Relaxed surfaces of SrI2 (P-3m1)

Miller indices refer to the conventional cell with roughly a = 4.7 Å, c = 6.7 Å. A slab's termination, or an adsorbate's site, needn't be the most stable one. Unless it was free, the lattice is the bulk crystal's, which may come from another functional.

A (0001) slab (4 I and 2 Sr atoms), relaxed in r2SCAN+rVV10:
6
Lattice="4.7442 0 0 -2.3721 4.1086 0 0 0 25.9803" pbc="T T F"
I 2.372 1.37 7.7
Sr 0 0 9.508
I 0 2.739 11.315
I 2.372 1.37 14.665
Sr 0 0 16.473
I 0 2.739 18.28

A (01-13) slab (16 I and 8 Sr atoms), relaxed in r2SCAN+rVV10:
24
Lattice="4.7442 0 0 -2.3721 14.1575 0 0 0 31.349" pbc="T T F"
I 2.372 1.896 7.776
Sr 2.372 13.996 8.893
I 0 11.905 9.182
I 0 5.669 9.662
Sr 2.372 3.603 10.59
I 0 1.573 11.626
I 2.372 9.269 11.72
Sr 0 7.188 12.59
I 2.372 5.102 13.502
I 0 12.815 13.762
Sr 2.372 10.727 14.656
I 0 8.635 15.533
I 0 2.246 15.816
Sr 2.372 0.154 16.693
I 2.372 12.224 17.587
I 2.372 5.779 17.847
Sr 0 3.694 18.759
I 2.372 1.613 19.629
I 0 9.308 19.723
Sr 2.372 7.278 20.759
I 0 5.213 21.687
I 2.372 13.134 22.167
Sr 0 11.043 22.456
I 2.372 8.986 23.573
